Relaxed crystal structures

UZrIr6 (P4/mmm), relaxed in r2SCAN:
{"group": "P4/mmm", "cell": {"a": 3.992, "c": 7.968}, "sites": [["Zr", "1a", 0, 0, 0], ["U", "1b", 0, 0, 0.5], ["Ir", "1c", 0.5, 0.5, 0], ["Ir", "1d", 0.5, 0.5, 0.5], ["Ir", "4i", 0, 0.5, 0.2508]]}

URuIr2 (P4/mmm), relaxed in r2SCAN:
{"group": "P4/mmm", "cell": {"a": 3.968, "c": 4.075}, "sites": [["U", "1a", 0, 0, 0], ["Ru", "1c", 0.5, 0.5, 0], ["Ir", "2e", 0, 0.5, 0.5]]}

Zr2Ir6B (Fm-3m), relaxed in PBEsol:
{"group": "Fm-3m", "cell": {"a": 8.032}, "sites": [["Zr", "8c", 0.25, 0.25, 0.25], ["Ir", "24e", 0.2585, 0, 0], ["B", "4a", 0, 0, 0]]}

U2RuIr5 (P4/mmm), relaxed in r2SCAN:
{"group": "P4/mmm", "cell": {"a": 3.995, "c": 8.104}, "sites": [["U", "1a", 0, 0, 0], ["U", "1b", 0, 0, 0.5], ["Ru", "1c", 0.5, 0.5, 0], ["Ir", "1d", 0.5, 0.5, 0.5], ["Ir", "4i", 0, 0.5, 0.2493]]}

U2OsIr5 (P4/mmm), relaxed in r2SCAN:
{"group": "P4/mmm", "cell": {"a": 4.001, "c": 8.113}, "sites": [["U", "1a", 0, 0, 0], ["U", "1b", 0, 0, 0.5], ["Os", "1c", 0.5, 0.5, 0], ["Ir", "1d", 0.5, 0.5, 0.5], ["Ir", "4i", 0, 0.5, 0.2492]]}

PaZrIr6 (P4/mmm), relaxed in r2SCAN:
{"group": "P4/mmm", "cell": {"a": 4.014, "c": 8.001}, "sites": [["Zr", "1a", 0, 0, 0], ["Pa", "1b", 0, 0, 0.5], ["Ir", "1c", 0.5, 0.5, 0], ["Ir", "1d", 0.5, 0.5, 0.5], ["Ir", "4i", 0, 0.5, 0.2449]]}

U3Zr2Ir15 (P4/mmm), relaxed in r2SCAN:
{"group": "P4/mmm", "cell": {"a": 3.998, "c": 19.961}, "sites": [["U", "1a", 0, 0, 0], ["Zr", "2g", 0, 0, 0.199], ["U", "2g", 0, 0, 0.398], ["Ir", "1c", 0.5, 0.5, 0], ["Ir", "2h", 0.5, 0.5, 0.1995], ["Ir", "2h", 0.5, 0.5, 0.3991], ["Ir", "4i", 0, 0.5, 0.0994], ["Ir", "4i", 0, 0.5, 0.2993], ["Ir", "2e", 0, 0.5, 0.5]]}
